Relaxed structures from a DFT study of the aqueous equilibrium [Bi(C2H3N3)(H2O)7]³⁺ ⇌ [Bi(C2H3N3)(OH)(H2O)6]²⁺ + H⁺; ligand, in any protonation state: 1,2,4-triazole

They can include metastable forms and fragments. Learned potentials proposed many of the starting structures.

A dissolved species (1 Bi, 2 C, 19 H, 3 N and 8 O atoms, charge +3, singlet), relaxed in B3LYP-D4 in a continuum of water:
33
pbc="F F F"
Bi 0.361 -0.052 0.466
C -2.929 -0.212 -2.72
N -2.029 0.394 -3.541
C -0.9 0.561 -2.816
N -1.105 0.08 -1.608
N -2.381 -0.408 -1.544
H -3.941 -0.483 -3.012
H 0.016 1.018 -3.181
O 0.632 -2.19 -0.869
O 1.884 1.662 1.712
O 2.931 -0.751 0.287
O 0.891 -2.001 2.122
O -1.803 -1.21 0.925
O -0.627 0.54 2.842
O 1.689 1.157 -1.315
O -0.748 2.213 0.344
H -2.175 0.667 -4.514
H 0.856 -2.909 -0.253
H -0.174 -2.486 -1.323
H 2.78 1.688 1.337
H 2.007 1.429 2.647
H 3.063 -1.662 -0.023
H 3.365 -0.715 1.154
H 1.59 -1.773 2.756
H 0.119 -2.23 2.666
H -2.238 -0.753 1.664
H -2.356 -1.038 0.116
H -0.23 -0.016 3.531
H -0.44 1.452 3.115
H 1.574 2.122 -1.281
H 2.618 0.988 -1.08
H -1.715 2.169 0.257
H -0.584 2.747 1.138

A dissolved species (1 Bi, 2 C, 17 H, 3 N and 7 O atoms, charge +3, singlet), relaxed in B3LYP-D4 in a continuum of water:
30
pbc="F F F"
Bi 0.02 0.607 0.415
C 0.066 -2.699 -0.681
N 0.035 -3.419 -1.822
C 0.017 -2.522 -2.846
N 0.032 -1.304 -2.361
N 0.064 -1.422 -1
H 0.087 -3.116 0.323
H -0.007 -2.795 -3.9
O -0.688 3.082 0.438
O 0.45 1.645 2.762
O 1.567 -0.996 1.625
O 2.381 1.354 0.018
O 0.264 1.336 -1.978
O -2.343 0.568 -0.473
O -1.358 -0.923 1.877
H 0.031 -4.437 -1.9
H -0.75 3.466 -0.452
H -0.054 3.644 0.914
H 0.578 0.962 3.441
H -0.295 2.183 3.08
H 1.294 -1.149 2.545
H 2.484 -0.678 1.678
H 2.423 2.035 -0.675
H 2.786 1.754 0.807
H 0.148 0.493 -2.491
H -0.468 1.916 -2.246
H -2.358 0.619 -1.444
H -2.84 1.347 -0.17
H -2.308 -0.832 1.692
H -1.255 -0.718 2.822

A dissolved species (1 Bi, 2 C, 15 H, 3 N and 6 O atoms, charge +3, singlet), relaxed in B3LYP-D4 in a continuum of water:
27
pbc="F F F"
Bi 0.209 -0.758 -0.399
C -0.225 1.624 1.894
N -0.675 1.11 0.746
C -1.762 1.872 0.413
N -1.992 2.819 1.295
N -1.016 2.643 2.215
H 0.63 1.283 2.474
H -2.362 1.712 -0.48
O 1.755 1.05 -1.065
O 1.78 -1.757 -2.253
O -0.744 0.438 -2.328
O -0.679 -1.795 1.752
O -2.196 -1.436 -0.717
O 2.066 -0.729 1.273
H -1.084 -0.154 -3.02
H 2.557 0.689 -1.482
H 1.757 -2.728 -2.269
H -0.23 -1.465 2.549
H 2.937 -0.581 0.866
H -2.449 -2.196 -0.166
H -0.948 3.25 3.034
H 2.07 1.6 -0.327
H 2.143 -1.565 1.765
H -0.555 -2.759 1.769
H -0.084 1.007 -2.763
H 1.507 -1.484 -3.145
H -2.41 -1.691 -1.631

A dissolved species (1 Bi, 2 C, 19 H, 3 N and 8 O atoms, charge +3, singlet), relaxed in B3LYP-D4 in a continuum of water:
33
pbc="F F F"
Bi 0.442 -0.124 0.501
C -2.894 -0.017 -2.648
N -1.928 0.349 -3.533
C -0.77 0.403 -2.836
N -1.022 0.085 -1.583
N -2.358 -0.18 -1.463
H -3.943 -0.149 -2.905
H 0.197 0.664 -3.256
O 0.675 -2.224 -0.878
O 2.128 1.588 1.609
O 2.886 -1.038 0.711
O 0.604 -2.263 2.005
O -1.854 -0.954 1.015
O -0.066 0.544 3.026
O 1.812 0.942 -1.339
O -0.644 2.155 0.485
H -2.05 0.544 -4.528
H 0.722 -2.964 -0.248
H -0.085 -2.42 -1.451
H 2.141 2.448 1.158
H 1.713 1.757 2.472
H 3.2 -1.473 -0.098
H 3.47 -0.272 0.837
H 1.344 -2.227 2.633
H -0.191 -2.392 2.547
H -2.237 -0.463 1.759
H -2.392 -0.719 0.21
H -0.173 -0.24 3.588
H -0.903 1.03 3.107
H 1.547 1.861 -1.513
H 2.743 0.992 -1.065
H -1.607 2.136 0.355
H -0.507 2.623 1.326

A dissolved species (1 Bi, 2 C, 19 H, 3 N and 8 O atoms, charge +3, singlet), relaxed in B3LYP-D4 in a continuum of water:
33
pbc="F F F"
Bi 0.03 -0.559 -0.119
C 0.583 3.895 0.937
N 1.846 3.746 0.54
C 1.92 2.445 0.177
N 0.77 1.8 0.334
N -0.072 2.735 0.818
H 0.114 4.804 1.31
H 2.814 1.955 -0.204
O -2.058 0.725 0.685
O 1.614 -0.4 -2.037
O -1.559 -2.276 1.101
O 2.395 -0.675 0.764
O 0.996 -2.951 -0.412
O -1.26 -1.988 -1.898
O -0.875 0.948 -2.048
O 0.126 -0.423 2.447
H -1.047 2.485 1.016
H -2.49 0.317 1.454
H -2.747 0.798 0.003
H 1.981 -1.264 -2.29
H 1.134 -0.071 -2.817
H -1.495 -3.158 0.701
H -2.492 -2.023 1.006
H 2.342 -0.736 1.733
H 2.854 -1.481 0.476
H 0.336 -3.423 -0.948
H 1.055 -3.447 0.421
H -1.19 -1.642 -2.803
H -2.213 -2.034 -1.717
H -1.742 0.641 -2.359
H -0.993 1.892 -1.855
H -0.537 -1.065 2.754
H -0.142 0.43 2.827

A dissolved species (1 Bi, 2 C, 13 H, 3 N and 5 O atoms, charge +3, singlet), relaxed in B3LYP-D4 in a continuum of water:
24
pbc="F F F"
Bi 0.667 -0.869 -0.695
C -0.625 2.026 2.469
N 0.479 1.619 3.153
C 1.091 0.69 2.387
N 0.385 0.544 1.285
N -0.693 1.38 1.331
H -1.329 2.775 2.828
H 2.007 0.163 2.646
O -0.405 -2.253 1.069
O 0.915 -0.479 -3.174
O 1.958 1.198 -1.086
O -1.16 0.465 -1.067
O -0.872 -2.452 -1.854
H 0.787 1.95 4.069
H -1.214 -1.885 1.467
H -0.645 -3.147 0.77
H 0.198 0.065 -3.543
H 0.899 -1.306 -3.685
H 2.138 1.333 -2.033
H 1.573 2.033 -0.767
H -1.968 -0.039 -1.275
H -1.329 0.992 -0.223
H -1.18 -2.136 -2.721
H -1.675 -2.667 -1.349

A dissolved species with 12 outer waters (1 Bi, 2 C, 41 H, 3 N and 19 O atoms, charge +3, singlet), relaxed in B3LYP-D4 in a continuum of water:
66
pbc="F F F"
Bi -0.286 0.422 -0.002
C 0.637 -2.748 -1.458
N 0.366 -3.501 -2.548
C -0.475 -2.759 -3.313
N -0.713 -1.607 -2.727
N -0.007 -1.604 -1.555
H 1.284 -3.053 -0.64
H -0.882 -3.085 -4.268
O -0.88 2.895 0.012
O 1.21 1.615 1.697
O 0.487 -1.416 1.432
O 2.019 0.583 -0.777
O -0.747 1.084 -2.447
O -2.584 -0.692 -0.589
O -2.006 0.822 1.904
H 0.725 -4.462 -2.755
H -1.453 3.123 -0.751
H -0.044 3.416 -0.052
H 0.691 1.843 2.509
H 1.462 2.468 1.266
H 0.417 -1.21 2.401
H 1.447 -1.575 1.226
H 2.098 0.686 -1.755
H 2.516 -0.218 -0.483
H -0.991 0.219 -2.859
H -1.551 1.661 -2.447
H -2.618 -0.892 -1.539
H -3.282 -0.012 -0.417
H -2.287 -0.012 2.359
H -1.56 1.347 2.607
O -4.02 1.472 0.163
H -3.408 1.438 0.936
H -4.919 1.504 0.521
O -2.812 2.755 -1.946
H -3.409 2.369 -1.262
H -3.346 3.361 -2.48
O 3.066 -1.456 0.683
H 3.43 -0.877 1.404
H 3.678 -2.198 0.571
O -0.36 1.791 3.874
H -0.372 2.372 4.649
H -0.191 0.872 4.194
O 1.637 3.885 0.217
H 2.154 3.837 -0.632
H 1.815 4.76 0.593
O 2.918 3.73 -2.165
H 2.565 2.939 -2.636
H 3.871 3.574 -2.088
O -2.556 -1.508 3.218
H -2.435 -2.153 2.472
H -3.392 -1.73 3.654
O -1.895 -2.91 1.006
H -2.261 -2.241 0.389
H -0.965 -2.621 1.108
O 3.502 0.362 2.611
H 4.247 0.976 2.523
H 2.711 0.868 2.306
O 1.806 1.47 -3.305
H 1.992 1.099 -4.181
H 0.828 1.432 -3.183
O -0.04 -0.901 4.05
H 0.364 -1.454 4.736
H -0.973 -1.213 3.955
O 1.335 -6.052 -3.042
H 0.643 -6.733 -3.056
H 1.798 -6.155 -3.889

A dissolved species with 12 outer waters (1 Bi, 2 C, 43 H, 3 N and 20 O atoms, charge +3, singlet), relaxed in B3LYP-D4 in a continuum of water:
69
pbc="F F F"
Bi -0.463 -0.335 -0.576
C -4.689 -0.387 -2.604
N -3.988 -0.454 -3.765
C -2.678 -0.413 -3.42
N -2.585 -0.324 -2.114
N -3.853 -0.309 -1.594
H -5.776 -0.397 -2.541
H -1.851 -0.45 -4.124
O -0.318 -2.374 -2.048
O 1.27 1.223 0.446
O 1.941 -1.129 -1.286
O 0.538 -1.998 1.047
O -2.47 -1.884 0.258
O -1.36 0.418 1.851
O 0.097 0.759 -2.731
O -1.494 2.054 -0.693
H -4.371 -0.524 -4.708
H -0.719 -3.168 -1.615
H 0.649 -2.494 -2.01
H 2.105 1.438 -0.051
H 0.881 2.106 0.667
H 2.586 -1.236 -0.548
H 2.365 -0.522 -1.932
H 0.998 -1.522 1.774
H 0.041 -2.745 1.453
H -2.529 -1.909 1.243
H -3.293 -1.474 -0.069
H -1.523 -0.406 2.36
H -2.259 0.736 1.606
H -0.316 1.637 -2.698
H 1.068 0.907 -2.89
H -2.366 1.982 -0.243
H -0.984 2.687 -0.139
O -2.172 -2.017 2.966
H -2.911 -2.14 3.58
H -1.73 -2.891 2.874
O -1.641 -4.282 -0.586
H -2.274 -4.886 -1.003
H -2.155 -3.482 -0.312
O 3.527 2.095 -0.748
H 3.532 3.051 -0.505
H 4.338 1.682 -0.359
O -0.605 2.542 3.443
H -0.835 1.709 2.965
H 0.168 2.319 3.985
O 2.743 0.902 -2.973
H 3.285 1.003 -3.769
H 3.141 1.468 -2.259
O 3.819 -1.345 0.753
H 3.298 -1.051 1.538
H 4.118 -2.244 0.954
O -0.8 -4.206 2.048
H -1.099 -4.501 1.157
H -0.245 -4.916 2.403
O 3.392 4.746 0.001
H 2.853 4.803 0.807
H 2.921 5.298 -0.644
O 2.047 -0.294 2.542
H 1.76 0.419 1.919
H 2.07 0.088 3.431
O -3.732 1.286 0.726
H -4.516 1.79 0.99
H -4.009 0.685 -0.005
O 5.622 0.657 0.234
H 6.011 0.967 1.066
H 5.061 -0.117 0.482
O 0.037 3.563 1.029
H 0.486 4.42 0.981
H -0.163 3.383 1.983

A dissolved species (1 Bi, 2 C, 12 H, 3 N and 5 O atoms, charge +2, singlet), relaxed in B3LYP-D4 in a continuum of water:
23
pbc="F F F"
Bi 0.819 0.73 -0.362
C -3.142 -1.49 -0.611
N -2.393 -2.618 -0.736
C -1.1 -2.23 -0.682
N -1.065 -0.922 -0.527
N -2.349 -0.453 -0.482
H -4.23 -1.471 -0.618
H -0.244 -2.896 -0.755
O 3.22 1.126 0.454
O 1.315 3.236 -0.12
O 1.859 -1.579 -0.165
O -1.297 1.977 -0.548
O 0.564 0.681 1.737
H -2.737 -3.573 -0.851
H 3.332 0.839 1.376
H 3.879 0.62 -0.051
H 0.695 3.694 0.471
H 2.186 3.328 0.302
H 1.681 -1.981 0.702
H 2.827 -1.511 -0.218
H -1.435 2.596 0.189
H -2.008 1.282 -0.474
H -0.378 0.615 1.97

A dissolved species (1 Bi, 2 C, 10 H, 3 N and 4 O atoms, charge +2, singlet), relaxed in B3LYP-D4 in a continuum of water:
20
pbc="F F F"
Bi 0.361 0.364 -1.298
C -1.727 -0.133 2.59
N -1.841 -1.443 2.236
C -1.26 -1.57 1.026
N -0.811 -0.385 0.665
N -1.102 0.523 1.644
H -2.103 0.286 3.522
H -1.178 -2.494 0.458
O 2.067 1.802 -2.537
O 0.249 -2.091 -1.743
O 0.149 2.328 0.107
O 2.033 -0.162 -0.126
H -2.284 -2.187 2.779
H 2.629 2.337 -1.951
H 1.644 2.439 -3.137
H 1.115 -2.522 -1.637
H -0.039 -2.299 -2.648
H -0.382 3.03 -0.31
H -0.373 2.01 0.893
H 2.852 0.166 -0.533

A dissolved species (1 Bi, 2 C, 14 H, 3 N and 6 O atoms, charge +2, singlet), relaxed in B3LYP-D4 in a continuum of water:
26
pbc="F F F"
Bi -0.438 -1.027 0.348
C 1.162 3.334 -0.925
N 1.854 2.806 -1.968
C 1.579 1.475 -1.968
N 0.76 1.203 -0.978
N 0.498 2.377 -0.32
H 1.171 4.388 -0.653
H 1.986 0.764 -2.685
O 1.573 -0.463 1.783
O -1.042 1.103 1.413
O 1.028 -3.111 0.545
O -1.558 -3.021 -0.852
O -2.601 -0.18 -0.651
O -1.457 -1.862 2.037
H -0.518 1.812 0.926
H 1.639 -3.078 1.3
H -2.506 -2.857 -0.986
H 1.655 0.499 1.896
H -1.936 -1.177 2.533
H -2.709 0.776 -0.512
H -0.742 1.126 2.337
H 1.476 -0.817 2.683
H 2.459 3.308 -2.618
H -2.638 -0.308 -1.614
H -1.197 -3.154 -1.745
H 0.5 -3.916 0.675

A dissolved species (1 Bi, 2 C, 12 H, 3 N and 5 O atoms, charge +2, singlet), relaxed in B3LYP-D4 in a continuum of water:
23
pbc="F F F"
Bi 0.82 0.68 -0.159
C -3.115 -1.55 -0.675
N -2.362 -2.682 -0.626
C -1.081 -2.285 -0.459
N -1.058 -0.97 -0.409
N -2.336 -0.503 -0.544
H -4.196 -1.536 -0.803
H -0.224 -2.948 -0.379
O 3.219 0.941 0.689
O 1.365 3.158 0.334
O 1.875 -1.615 -0.034
O -1.326 1.921 -0.167
O 0.559 0.526 1.929
H -2.697 -3.644 -0.703
H 3.427 1.888 0.768
H 3.877 0.584 0.069
H 1.482 3.668 -0.485
H 0.624 3.589 0.793
H 2.44 -1.693 0.754
H 2.469 -1.773 -0.788
H -2.015 1.231 -0.372
H -1.363 2.571 -0.888
H -0.383 0.445 2.154

A dissolved species (1 Bi, 2 C, 12 H, 3 N and 5 O atoms, charge +2, singlet), relaxed in B3LYP-D4 in a continuum of water:
23
pbc="F F F"
Bi 0.34 1.207 0.14
C -1.562 -2.624 -0.099
N -0.445 -3.059 -0.737
C 0.328 -1.975 -0.769
N -0.285 -0.933 -0.18
N -1.506 -1.348 0.254
H -2.43 -3.25 0.111
H 1.324 -1.909 -1.203
O 0.702 0.43 2.51
O -1.383 1.698 -1.591
O -1.908 1.11 1.126
O 1.301 0.856 -2.13
O 2.574 0.13 0.411
H 0.627 1.165 3.142
H 0.041 -0.223 2.799
H -2.152 2.162 -1.218
H -1.07 2.252 -2.325
H -2.113 0.14 0.979
H -1.876 1.239 2.09
H 2.245 0.623 -2.127
H 1.231 1.649 -2.689
H 3.31 0.709 0.145
H 2.707 -0.048 1.359

A dissolved species (1 Bi, 2 C, 12 H, 3 N and 5 O atoms, charge +2, singlet), relaxed in B3LYP-D4 in a continuum of water:
23
pbc="F F F"
Bi -0.076 0.986 0.511
C -0.217 -3.45 0.892
N 0.061 -3.467 -0.442
C 0.147 -2.177 -0.829
N -0.069 -1.42 0.227
N -0.3 -2.212 1.317
H -0.348 -4.346 1.496
H 0.358 -1.834 -1.84
O 1.445 3.069 0.533
O 2.343 0.326 0.851
O -2.454 0.446 -0.169
O -1.395 3.124 -0.097
O 0.33 0.882 -1.556
H 0.4 1.778 -1.926
H 2.458 -0.24 1.634
H -2.971 0.071 0.565
H -1.356 3.805 0.596
H 2.37 2.802 0.399
H 0.179 -4.289 -1.036
H 1.249 3.69 -0.187
H 2.672 -0.205 0.105
H -2.491 -0.223 -0.874
H -2.334 2.884 -0.17

A dissolved species (1 Bi, 2 C, 16 H, 3 N and 7 O atoms, charge +2, singlet), relaxed in B3LYP-D4 in a continuum of water:
29
pbc="F F F"
Bi 0.017 0.546 -0.088
C 0.893 -3.651 0.91
N -0.392 -3.762 1.326
C -0.879 -2.534 1.111
N 0.05 -1.718 0.595
N 1.198 -2.439 0.463
H 1.617 -4.466 0.934
H -1.899 -2.214 1.319
O -2.394 -0.048 -0.628
O 2.331 -0.286 -0.494
O -1.29 0.599 2.096
O 1.32 2.364 -1.538
O -0.107 -0.391 -2.438
O 1.514 1.245 1.8
O -1.195 2.951 0.162
H -2.533 -0.13 -1.587
H -3.004 0.652 -0.339
H 2.216 -1.245 -0.208
H 2.546 -0.31 -1.441
H -2.095 0.056 2.061
H -1.603 1.504 2.263
H 2.017 1.965 -2.084
H 0.734 2.811 -2.17
H 0.689 -0.165 -2.948
H -0.149 -1.362 -2.448
H 1.093 1.886 2.398
H 2.324 1.676 1.48
H -2.15 2.89 -0.005
H -0.867 3.579 -0.501

A dissolved species (1 Bi, 2 C, 14 H, 3 N and 6 O atoms, charge +2, singlet), relaxed in B3LYP-D4 in a continuum of water:
26
pbc="F F F"
Bi -0.833 0.08 -0.286
C 3.201 -0.306 1.272
N 3.64 0.091 0.052
C 2.506 0.282 -0.628
N 1.433 0.016 0.134
N 1.879 -0.364 1.363
H 3.856 -0.557 2.107
H 2.431 0.609 -1.664
O 0.03 -0.693 -2.576
O -0.107 2.075 -1.705
O -0.921 2.201 1.011
O -0.691 -2.418 -0.267
O -0.625 -0.724 1.995
O -3.299 -0.003 0.765
H 0.444 -1.572 -2.555
H -0.699 -0.77 -3.214
H 0.071 1.801 -2.62
H -0.797 2.756 -1.766
H -0.091 2.706 0.968
H -1.106 2.085 1.958
H -1.104 -2.823 -1.048
H -1.141 -2.805 0.503
H 0.371 -0.669 2.13
H -1.036 -0.141 2.655
H -3.433 -0.775 1.338
H -3.982 -0.08 0.079

A dissolved species (1 Bi, 2 C, 12 H, 3 N and 5 O atoms, charge +2, singlet), relaxed in B3LYP-D4 in a continuum of water:
23
pbc="F F F"
Bi 0.829 0.685 -0.167
C -3.109 -1.563 -0.6
N -2.348 -2.684 -0.718
C -1.061 -2.29 -0.601
N -1.041 -0.986 -0.418
N -2.329 -0.525 -0.418
H -4.196 -1.55 -0.653
H -0.198 -2.95 -0.653
O 3.246 0.967 0.628
O 1.352 3.177 0.28
O 1.889 -1.607 -0.077
O -1.322 1.908 -0.104
O 0.591 0.53 1.925
H -2.681 -3.638 -0.868
H 3.446 1.911 0.741
H 3.896 0.643 -0.019
H 1.635 3.633 -0.53
H 0.557 3.654 0.572
H 1.754 -2.021 0.793
H 2.854 -1.552 -0.182
H -2.011 1.2 -0.242
H -1.405 2.522 -0.853
H -0.352 0.536 2.162

A dissolved species (1 Bi, 2 C, 12 H, 3 N and 5 O atoms, charge +2, singlet), relaxed in B3LYP-D4 in a continuum of water:
23
pbc="F F F"
Bi 0.825 0.677 -0.147
C -3.112 -1.547 -0.673
N -2.364 -2.682 -0.618
C -1.083 -2.29 -0.442
N -1.055 -0.974 -0.393
N -2.331 -0.503 -0.539
H -4.192 -1.53 -0.81
H -0.23 -2.958 -0.354
O 3.233 0.944 0.679
O 1.356 3.154 0.363
O 1.877 -1.615 0.003
O -1.32 1.921 -0.16
O 0.574 0.53 1.943
H -2.701 -3.643 -0.697
H 3.408 1.89 0.821
H 3.89 0.656 0.024
H 1.492 3.666 -0.452
H 0.598 3.577 0.8
H 2.651 -1.6 0.59
H 2.213 -1.919 -0.857
H -2.008 1.23 -0.366
H -1.354 2.569 -0.883
H -0.367 0.448 2.169

A dissolved species with 12 outer waters (1 Bi, 2 C, 36 H, 3 N and 17 O atoms, charge +2, singlet), relaxed in B3LYP-D4 in a continuum of water:
59
pbc="F F F"
Bi -0.717 -0.148 -0.323
C -4.347 -2.975 -0.061
N -3.437 -3.97 0.096
C -2.225 -3.372 0.068
N -2.39 -2.075 -0.096
N -3.731 -1.821 -0.179
H -5.424 -3.128 -0.082
H -1.272 -3.885 0.168
O 1.548 0.562 0.06
O -0.693 2.457 -0.816
O 0.604 -2.157 -0.018
O -3.133 0.787 -0.146
O -0.739 -0.023 1.799
H -3.632 -4.991 0.215
H 1.698 1.461 0.451
H 2.201 0.405 -0.673
H 0.172 2.769 -1.172
H -0.792 2.93 0.048
H 1.317 -2.035 0.664
H 1.078 -2.29 -0.887
H -3.681 -0.036 -0.235
H -3.289 1.358 -0.94
H -1.479 0.54 2.115
O 1.729 3.59 -1.579
H 2.484 3.187 -2.069
H 1.628 4.481 -1.946
O 4.802 -1.162 0.276
H 5.379 -0.573 0.785
H 4.048 -1.369 0.881
O 3.369 -0.091 -1.784
H 4.036 -0.389 -1.118
H 3.696 0.736 -2.202
O -2.8 1.826 2.325
H -3.144 1.529 1.447
H -3.555 1.858 2.93
O -3.003 2.485 -2.256
H -2.123 2.652 -1.837
H -3.485 3.322 -2.19
O 2.585 -1.787 1.83
H 2.267 -1.019 2.377
H 2.72 -2.517 2.454
O -0.841 3.588 1.673
H -1.121 4.512 1.749
H -1.585 3.045 2.032
O 1.791 -2.228 -2.422
H 2.416 -1.47 -2.32
H 2.345 -2.989 -2.655
O 1.885 3.02 1.154
H 0.978 3.226 1.465
H 1.923 3.416 0.256
O 1.526 0.337 3.17
H 0.666 0.263 2.67
H 1.936 1.143 2.817
O 3.897 2.408 -2.868
H 3.873 2.456 -3.838
H 4.733 2.833 -2.619
O -3.893 -6.689 0.423
H -4.407 -7.09 -0.296
H -4.391 -6.904 1.228

A dissolved species with 12 outer waters (1 Bi, 2 C, 34 H, 3 N and 16 O atoms, charge +2, singlet), relaxed in B3LYP-D4 in a continuum of water:
56
pbc="F F F"
Bi -0.311 -0.43 -0.28
C -2.963 -1.271 3.223
N -2.832 -2.577 2.864
C -2.028 -2.588 1.782
N -1.687 -1.344 1.501
N -2.275 -0.507 2.406
H -3.557 -0.927 4.067
H -1.715 -3.476 1.239
O 1.281 1.179 -1.401
O -0.183 -2.778 -0.887
O -0.77 1.406 1.196
O 1.282 -0.815 1.063
H -3.274 -3.407 3.327
H 1.74 1.785 -0.742
H 0.691 1.767 -1.949
H 0.654 -3.263 -0.639
H -0.281 -2.865 -1.878
H -1.08 2.227 0.708
H -1.483 1.101 1.806
H 2.086 -1.126 0.582
O -4.038 -4.715 4.124
H -3.42 -5.4 4.427
H -4.673 -5.188 3.563
O 1.863 -1.944 -4.562
H 1.74 -1.391 -5.348
H 2.305 -1.357 -3.9
O -0.444 -2.954 -3.544
H -1.181 -2.41 -3.86
H 0.369 -2.552 -3.949
O 3.078 -0.405 -2.639
H 2.434 0.247 -2.255
H 3.81 0.124 -2.99
O 3.523 -1.738 -0.311
H 4.415 -1.594 0.04
H 3.486 -1.267 -1.182
O 2.492 2.764 0.347
H 1.952 3.575 0.461
H 2.423 2.274 1.203
O 0.869 5.069 0.55
H 0.847 5.483 1.428
H 1.139 5.78 -0.054
O -3.728 4.862 0.217
H -4.314 4.378 0.821
H -4.25 4.965 -0.596
O -1.332 3.581 -0.189
H -0.623 4.206 0.09
H -2.193 4.044 -0.046
O -0.466 2.8 -2.66
H -0.897 3.112 -1.825
H -1.154 2.313 -3.138
O 2.281 1.164 2.572
H 1.592 1.468 3.182
H 1.858 0.423 2.057
O 2.105 -4.065 -0.318
H 2.724 -3.296 -0.277
H 2.116 -4.449 0.572

A dissolved species with 12 outer waters (1 Bi, 2 C, 38 H, 3 N and 18 O atoms, charge +2, singlet), relaxed in B3LYP-D4 in a continuum of water:
62
pbc="F F F"
Bi 0.339 -0.729 -0.21
C 1.652 3.783 -1.16
N 2.115 3.342 -2.354
C 2.094 1.987 -2.278
N 1.647 1.616 -1.099
N 1.364 2.755 -0.388
H 1.546 4.833 -0.892
H 2.4 1.323 -3.084
O 2.161 -0.419 1.584
O -0.433 1.282 1.093
O 1.69 -2.936 -0.142
O -0.835 -2.29 -1.763
O -1.228 0.5 -1.647
O -0.845 -1.69 1.36
H 0.073 2.041 0.709
H 2.609 -2.785 0.193
H -1.734 -2.54 -1.44
H 2.344 0.537 1.788
H -1.794 -1.427 1.357
H -1.442 1.453 -1.493
H -0.201 1.277 2.06
H 1.763 -0.789 2.409
H 2.433 3.924 -3.16
H -2.053 0.087 -2.013
H -0.342 -3.121 -1.969
H 1.219 -3.506 0.522
O 0.01 -4.207 1.554
H -0.472 -3.336 1.501
H -0.535 -4.836 1.058
O 2.993 4.841 -4.529
H 3.777 5.379 -4.337
H 2.34 5.474 -4.869
O -3.539 -0.493 -2.66
H -3.428 -0.767 -3.582
H -3.62 -1.332 -2.148
O -3.116 1.722 0.95
H -3.418 2.233 1.716
H -2.143 1.59 1.085
O -3.55 -0.976 1.259
H -4.098 -1.147 2.039
H -3.522 0.007 1.151
O 0.248 1.367 3.712
H -0.41 1.719 4.33
H 0.32 0.399 3.897
O 0.901 -4.318 -2.358
H 0.69 -5.231 -2.11
H 1.387 -3.946 -1.586
O -2.081 3.068 -1.29
H -1.381 3.656 -0.966
H -2.587 2.812 -0.489
O -3.416 -2.6 -0.918
H -3.557 -2.085 -0.086
H -3.97 -3.391 -0.857
O 2.508 2.199 2.246
H 1.768 2.133 2.883
H 2.105 2.578 1.437
O 0.537 -1.309 3.584
H 0.574 -2.084 4.163
H -0.086 -1.527 2.831
O 4.126 -2.108 0.752
H 3.571 -1.404 1.166
H 4.535 -2.583 1.492

A dissolved species with 12 outer waters (1 Bi, 2 C, 40 H, 3 N and 19 O atoms, charge +2, singlet), relaxed in B3LYP-D4 in a continuum of water:
65
pbc="F F F"
Bi 0.413 -0.162 -0.1
C -3.09 -2.988 0.157
N -2.901 -2.873 1.498
C -1.862 -2.026 1.654
N -1.442 -1.649 0.464
N -2.212 -2.253 -0.485
H -3.86 -3.605 -0.301
H -1.449 -1.711 2.608
O -1.045 1.212 1.497
O -1.902 0.857 -1.38
O 0.751 -0.209 -3.01
O 0.889 -2.431 -0.984
O 1.143 -1.017 1.786
O 1.544 2.204 0.484
O 3.022 -0.097 -0.656
H -3.448 -3.342 2.256
H -0.722 1.052 2.424
H -2.002 0.965 1.443
H -1.711 1.759 -1.726
H -1.976 0.259 -2.154
H 0.74 0.74 -3.272
H -0.135 -0.58 -3.206
H 1.064 -3.034 -0.217
H 1.676 -2.45 -1.573
H 2.1 -0.819 1.89
H 2.144 2.427 -0.268
H 0.845 2.897 0.489
H 3.196 -0.776 -1.343
H 3.174 0.765 -1.111
O -1.789 -1.329 -3.065
H -1.986 -1.801 -2.211
H -2.43 -1.648 -3.717
O 2.855 -1.839 -2.777
H 2.149 -1.245 -3.136
H 3.288 -2.27 -3.528
O 3.065 2.403 -1.761
H 2.37 2.525 -2.457
H 3.782 3.022 -1.963
O 3.883 -0.272 1.988
H 3.759 -0.154 1.021
H 3.595 0.579 2.384
O -3.597 0.667 0.735
H -3.138 0.747 -0.138
H -4.181 1.438 0.788
O -0.722 3.742 0.609
H -1.008 2.904 1.051
H -0.892 4.464 1.233
O -1.196 3.436 -2.036
H -1.062 3.704 -1.092
H -1.83 4.064 -2.413
O 0.265 0.573 3.762
H 1.004 1.215 3.732
H 0.579 -0.133 3.135
O -4.315 -4.087 3.545
H -4.365 -5.054 3.471
H -5.24 -3.799 3.61
O 1.116 -3.666 1.413
H 1.148 -2.708 1.691
H 1.976 -4.036 1.662
O 0.936 2.506 -3.44
H 0.172 2.933 -2.977
H 0.976 2.908 -4.321
O 2.6 2.035 2.989
H 3.037 2.853 3.268
H 2.252 2.21 2.079
